Relaxed structures from a DFT study of CH3CHCH2 adsorbed on Si-terminated C54-TiSi2(111)

They can include metastable forms and reference structures, such as a clean host or a free molecule. Learned potentials proposed many of the starting structures, and made any amorphous part.

A slab (C3H6Si48Ti24), relaxed in rev-vdW-DF2 with the first 30 atoms held:
81
Lattice="11.8869 0 0 -3.2621 11.4608 0 0 0 22.5" pbc="T T F"
Si 0.07 2.651 6
Si 6.014 2.651 6
Si 2.945 6.471 6
Si 8.889 6.471 6
Si -0.123 10.292 6
Si 5.82 10.292 6
Si 3.042 1.896 6.934
Si 8.986 1.896 6.934
Si -0.026 5.716 6.934
Si 5.917 5.716 6.934
Si 2.849 9.536 6.934
Si 8.792 9.536 6.934
Ti 5.072 0.384 7.256
Ti 11.016 0.384 7.256
Ti 2.004 4.204 7.256
Ti 7.947 4.204 7.256
Ti -1.065 8.024 7.256
Ti 4.879 8.024 7.256
Ti -0.968 3.448 8.19
Ti 4.975 3.448 8.19
Ti 1.907 7.269 8.19
Ti 7.85 7.269 8.19
Ti -1.162 11.089 8.19
Ti 4.782 11.089 8.19
Si 1.062 1.936 8.512
Si 7.005 1.936 8.512
Si 3.937 5.757 8.512
Si 9.88 5.757 8.512
Si 0.868 9.577 8.512
Si 6.812 9.577 8.512
Si 9.927 1.223 9.44
Si 3.986 1.2 9.474
Si 0.934 5.024 9.459
Si 6.862 5.033 9.452
Si -2.128 8.849 9.464
Si 3.793 8.844 9.452
Si 2.922 3.451 9.734
Si 8.856 3.464 9.722
Si -0.137 7.27 9.733
Si 5.783 7.279 9.719
Si 2.737 11.097 9.725
Si 8.647 11.088 9.748
Si -0.069 2.67 10.533
Si 5.886 2.705 10.542
Si 8.777 6.51 10.541
Si -0.212 10.326 10.489
Si 2.818 6.524 10.551
Si 5.706 10.378 10.588
Ti 7.928 1.21 11.097
Ti -1.069 5.001 11.121
Ti 4.863 5.004 11.124
Ti 7.743 8.821 11.078
Ti 1.963 1.129 11.194
Ti 1.814 8.837 11.155
Ti 4.977 0.441 11.896
Ti 10.835 0.482 11.898
Ti 1.876 4.27 11.895
Ti 7.792 4.273 11.892
Ti -1.202 8.088 11.887
Ti 4.75 8.07 11.906
Si 9.743 2.774 12.247
Si 6.705 6.559 12.223
Si 3.811 2.73 12.255
Si 0.754 6.575 12.254
Si 3.761 10.427 12.261
Si -2.505 10.251 12.65
Si -0.105 10.35 12.816
Si 6.16 2.605 12.902
Si 0.202 2.658 12.88
Si 3.093 6.425 12.918
Si 9.037 6.433 12.903
Si 6.12 9.973 12.944
H 10.439 0.639 14.06
C 7.133 10.994 14.259
C 8.558 10.444 14.441
H 8.489 9.39 14.772
H 0.887 0.827 15.124
H 6.524 10.96 15.182
C -2.518 11.246 15.456
H -1.52 10.807 15.603
H -3.024 11.272 16.436

A slab (C3H6Si48Ti24), relaxed in rev-vdW-DF2 with the first 30 atoms held:
81
Lattice="11.8869 0 0 -3.2621 11.4608 0 0 0 22.5" pbc="T T F"
Si 0.07 2.651 6
Si 6.014 2.651 6
Si 2.945 6.471 6
Si 8.889 6.471 6
Si -0.123 10.292 6
Si 5.82 10.292 6
Si 3.042 1.896 6.934
Si 8.986 1.896 6.934
Si -0.026 5.716 6.934
Si 5.917 5.716 6.934
Si 2.849 9.536 6.934
Si 8.792 9.536 6.934
Ti 5.072 0.384 7.256
Ti 11.016 0.384 7.256
Ti 2.004 4.204 7.256
Ti 7.947 4.204 7.256
Ti -1.065 8.024 7.256
Ti 4.879 8.024 7.256
Ti -0.968 3.448 8.19
Ti 4.975 3.448 8.19
Ti 1.907 7.269 8.19
Ti 7.85 7.269 8.19
Ti -1.162 11.089 8.19
Ti 4.782 11.089 8.19
Si 1.062 1.936 8.512
Si 7.005 1.936 8.512
Si 3.937 5.757 8.512
Si 9.88 5.757 8.512
Si 0.868 9.577 8.512
Si 6.812 9.577 8.512
Si 6.859 5.044 9.437
Si 3.987 1.205 9.452
Si 9.951 1.21 9.466
Si 0.919 5.019 9.473
Si -2.135 8.845 9.458
Si 3.792 8.854 9.451
Si 2.931 3.456 9.725
Si -0.147 7.27 9.733
Si 5.787 7.284 9.719
Si 2.715 11.1 9.719
Si 8.683 11.092 9.736
Si 8.843 3.446 9.751
Si -0.017 2.685 10.492
Si 2.815 6.526 10.542
Si 8.751 6.49 10.533
Si 5.707 10.33 10.538
Si 5.901 2.739 10.594
Si -0.251 10.345 10.552
Ti 7.938 1.18 11.083
Ti 4.856 5.032 11.091
Ti 1.794 8.825 11.124
Ti 7.751 8.821 11.122
Ti 2.011 1.198 11.159
Ti -1.103 4.95 11.191
Ti 4.945 0.426 11.908
Ti 10.876 0.446 11.891
Ti 1.911 4.26 11.895
Ti 7.763 4.304 11.896
Ti -1.191 8.09 11.894
Ti 4.723 8.089 11.89
Si 6.676 6.594 12.236
Si 3.642 10.376 12.22
Si 3.964 2.786 12.265
Si 0.746 6.55 12.252
Si -2.314 10.395 12.255
Si 9.572 2.616 12.649
Si 0.085 2.715 12.82
Si 3.094 6.421 12.901
Si 9.028 6.472 12.88
Si 0.026 10.244 12.919
Si 5.979 10.232 12.895
Si 6.334 2.31 12.951
H 7.285 4.511 13.991
C 7.313 3.414 14.239
C 8.761 2.947 14.44
H 8.281 0.863 14.896
H 9.347 3.772 14.883
H 6.709 3.386 15.165
C 8.839 1.708 15.332
H 9.878 1.379 15.478
H 8.399 1.922 16.322

A slab (C3H6Si48Ti24), relaxed in rev-vdW-DF2 with the first 30 atoms held:
81
Lattice="11.8869 0 0 -3.2621 11.4608 0 0 0 22.5" pbc="T T F"
Si 0.07 2.651 6
Si 6.014 2.651 6
Si 2.945 6.471 6
Si 8.889 6.471 6
Si -0.123 10.292 6
Si 5.82 10.292 6
Si 3.042 1.896 6.934
Si 8.986 1.896 6.934
Si -0.026 5.716 6.934
Si 5.917 5.716 6.934
Si 2.849 9.536 6.934
Si 8.792 9.536 6.934
Ti 5.072 0.384 7.256
Ti 11.016 0.384 7.256
Ti 2.004 4.204 7.256
Ti 7.947 4.204 7.256
Ti -1.065 8.024 7.256
Ti 4.879 8.024 7.256
Ti -0.968 3.448 8.19
Ti 4.975 3.448 8.19
Ti 1.907 7.269 8.19
Ti 7.85 7.269 8.19
Ti -1.162 11.089 8.19
Ti 4.782 11.089 8.19
Si 1.062 1.936 8.512
Si 7.005 1.936 8.512
Si 3.937 5.757 8.512
Si 9.88 5.757 8.512
Si 0.868 9.577 8.512
Si 6.812 9.577 8.512
Si 6.849 5.034 9.437
Si 3.989 1.205 9.451
Si 9.954 1.209 9.462
Si 0.926 5.02 9.471
Si -2.138 8.843 9.461
Si 3.796 8.85 9.452
Si 2.938 3.461 9.73
Si -0.147 7.263 9.733
Si 5.793 7.283 9.732
Si 2.717 11.089 9.709
Si 8.678 11.094 9.744
Si 8.841 3.444 9.759
Si -0.015 2.687 10.494
Si 2.83 6.527 10.545
Si 8.741 6.475 10.522
Si -0.255 10.341 10.544
Si 5.707 10.327 10.542
Si 5.895 2.731 10.615
Ti 7.931 1.171 11.054
Ti 4.868 5.024 11.1
Ti 1.791 8.824 11.12
Ti 7.746 8.813 11.131
Ti 2.016 1.201 11.165
Ti -1.083 4.965 11.166
Ti 4.92 0.412 11.869
Ti 10.861 0.46 11.905
Ti 1.919 4.25 11.904
Ti 7.762 4.291 11.92
Ti -1.182 8.097 11.889
Ti 4.72 8.098 11.896
Si 3.627 10.396 12.227
Si 4.027 2.781 12.299
Si 0.747 6.546 12.255
Si 6.654 6.581 12.281
Si -2.332 10.396 12.254
Si 9.552 2.64 12.581
Si 0.076 2.717 12.821
Si 3.09 6.425 12.908
Si 8.997 6.524 12.858
Si 5.962 10.246 12.906
Si 0.003 10.255 12.914
Si 6.359 2.204 13.032
H 8.182 4.301 14.023
C 8.623 3.279 14.228
C 7.438 2.387 14.62
H 7.762 1.383 14.947
H 10.41 4.246 15.057
H 6.856 2.843 15.441
C 9.619 3.544 15.364
H 10.1 2.606 15.68
H 9.103 3.976 16.238

A slab (C3H6Si48Ti24), relaxed in rev-vdW-DF2 with the first 30 atoms held:
81
Lattice="11.8869 0 0 -3.2621 11.4608 0 0 0 22.5" pbc="T T F"
Si 0.07 2.651 6
Si 6.014 2.651 6
Si 2.945 6.471 6
Si 8.889 6.471 6
Si -0.123 10.292 6
Si 5.82 10.292 6
Si 3.042 1.896 6.934
Si 8.986 1.896 6.934
Si -0.026 5.716 6.934
Si 5.917 5.716 6.934
Si 2.849 9.536 6.934
Si 8.792 9.536 6.934
Ti 5.072 0.384 7.256
Ti 11.016 0.384 7.256
Ti 2.004 4.204 7.256
Ti 7.947 4.204 7.256
Ti -1.065 8.024 7.256
Ti 4.879 8.024 7.256
Ti -0.968 3.448 8.19
Ti 4.975 3.448 8.19
Ti 1.907 7.269 8.19
Ti 7.85 7.269 8.19
Ti -1.162 11.089 8.19
Ti 4.782 11.089 8.19
Si 1.062 1.936 8.512
Si 7.005 1.936 8.512
Si 3.937 5.757 8.512
Si 9.88 5.757 8.512
Si 0.868 9.577 8.512
Si 6.812 9.577 8.512
Si 9.927 1.225 9.438
Si 3.988 1.199 9.472
Si 0.932 5.024 9.458
Si 6.861 5.033 9.452
Si -2.128 8.85 9.464
Si 3.793 8.846 9.451
Si 2.921 3.449 9.732
Si 8.856 3.465 9.72
Si -0.135 7.271 9.735
Si 5.782 7.278 9.717
Si 2.737 11.097 9.725
Si 8.646 11.087 9.748
Si -0.067 2.669 10.536
Si 5.885 2.706 10.542
Si 8.778 6.509 10.54
Si -0.208 10.326 10.492
Si 2.816 6.523 10.552
Si 5.707 10.381 10.591
Ti 7.925 1.212 11.092
Ti -1.069 5.001 11.123
Ti 4.861 5.003 11.123
Ti 7.742 8.817 11.074
Ti 1.968 1.131 11.187
Ti 1.818 8.838 11.156
Ti 4.978 0.44 11.895
Ti 10.831 0.483 11.902
Ti 1.876 4.268 11.894
Ti 7.793 4.271 11.891
Ti -1.204 8.089 11.889
Ti 4.745 8.063 11.904
Si 9.744 2.775 12.239
Si 6.705 6.556 12.218
Si 3.813 2.731 12.251
Si 0.754 6.574 12.255
Si 3.767 10.425 12.264
Si -2.506 10.258 12.624
Si -0.108 10.354 12.822
Si 0.211 2.648 12.884
Si 6.162 2.602 12.901
Si 3.092 6.421 12.92
Si 9.035 6.433 12.903
Si 6.135 9.938 12.94
H 10.347 0.654 13.959
C 7.079 11.028 14.265
C 8.537 10.559 14.38
H 8.579 9.583 14.896
H -2.758 11.286 14.963
H 5.265 11.398 15.441
C 6.295 11.039 15.587
H 6.25 10.026 16.015
H 10.05 0.238 16.319

A slab (C3H6Si48Ti24), relaxed in rev-vdW-DF2 with the first 30 atoms held:
81
Lattice="11.8869 0 0 -3.2621 11.4608 0 0 0 22.5" pbc="T T F"
Si 0.07 2.651 6
Si 6.014 2.651 6
Si 2.945 6.471 6
Si 8.889 6.471 6
Si -0.123 10.292 6
Si 5.82 10.292 6
Si 3.042 1.896 6.934
Si 8.986 1.896 6.934
Si -0.026 5.716 6.934
Si 5.917 5.716 6.934
Si 2.849 9.536 6.934
Si 8.792 9.536 6.934
Ti 5.072 0.384 7.256
Ti 11.016 0.384 7.256
Ti 2.004 4.204 7.256
Ti 7.947 4.204 7.256
Ti -1.065 8.024 7.256
Ti 4.879 8.024 7.256
Ti -0.968 3.448 8.19
Ti 4.975 3.448 8.19
Ti 1.907 7.269 8.19
Ti 7.85 7.269 8.19
Ti -1.162 11.089 8.19
Ti 4.782 11.089 8.19
Si 1.062 1.936 8.512
Si 7.005 1.936 8.512
Si 3.937 5.757 8.512
Si 9.88 5.757 8.512
Si 0.868 9.577 8.512
Si 6.812 9.577 8.512
Si 3.79 8.864 9.437
Si 3.986 1.213 9.451
Si 9.946 1.204 9.458
Si 0.919 5.025 9.452
Si 6.883 5.03 9.465
Si -2.15 8.839 9.473
Si 2.908 3.46 9.719
Si 8.876 3.451 9.736
Si -0.138 7.277 9.725
Si 2.718 11.105 9.718
Si 8.671 11.09 9.733
Si 5.774 7.266 9.751
Si 5.901 2.689 10.537
Si 8.801 6.505 10.492
Si -0.253 10.346 10.541
Si 5.682 10.311 10.533
Si -0.057 2.705 10.552
Si 2.833 6.56 10.595
Ti 1.986 1.184 11.123
Ti 7.944 1.181 11.121
Ti 4.87 5 11.082
Ti 1.787 8.853 11.09
Ti -1.058 5.019 11.158
Ti 7.715 8.771 11.19
Ti 4.917 0.449 11.889
Ti 10.889 0.449 11.894
Ti 1.875 4.246 11.908
Ti 7.808 4.267 11.891
Ti -1.157 8.081 11.895
Ti 4.694 8.124 11.896
Si 3.833 2.735 12.218
Si 3.607 10.415 12.236
Si 9.766 2.755 12.255
Si 0.897 6.607 12.264
Si -2.324 10.371 12.251
Si 6.504 6.438 12.647
Si 8.904 6.537 12.82
Si 0.219 2.603 12.919
Si 6.169 2.596 12.894
Si 0.025 10.242 12.901
Si 5.96 10.291 12.88
Si 3.267 6.127 12.952
H 4.213 8.33 13.992
C 4.245 7.233 14.239
C 5.696 6.774 14.437
H 5.24 4.686 14.903
H 6.277 7.606 14.875
H 3.642 7.201 15.166
C 5.785 5.541 15.336
H 6.829 5.227 15.486
H 5.342 5.755 16.324
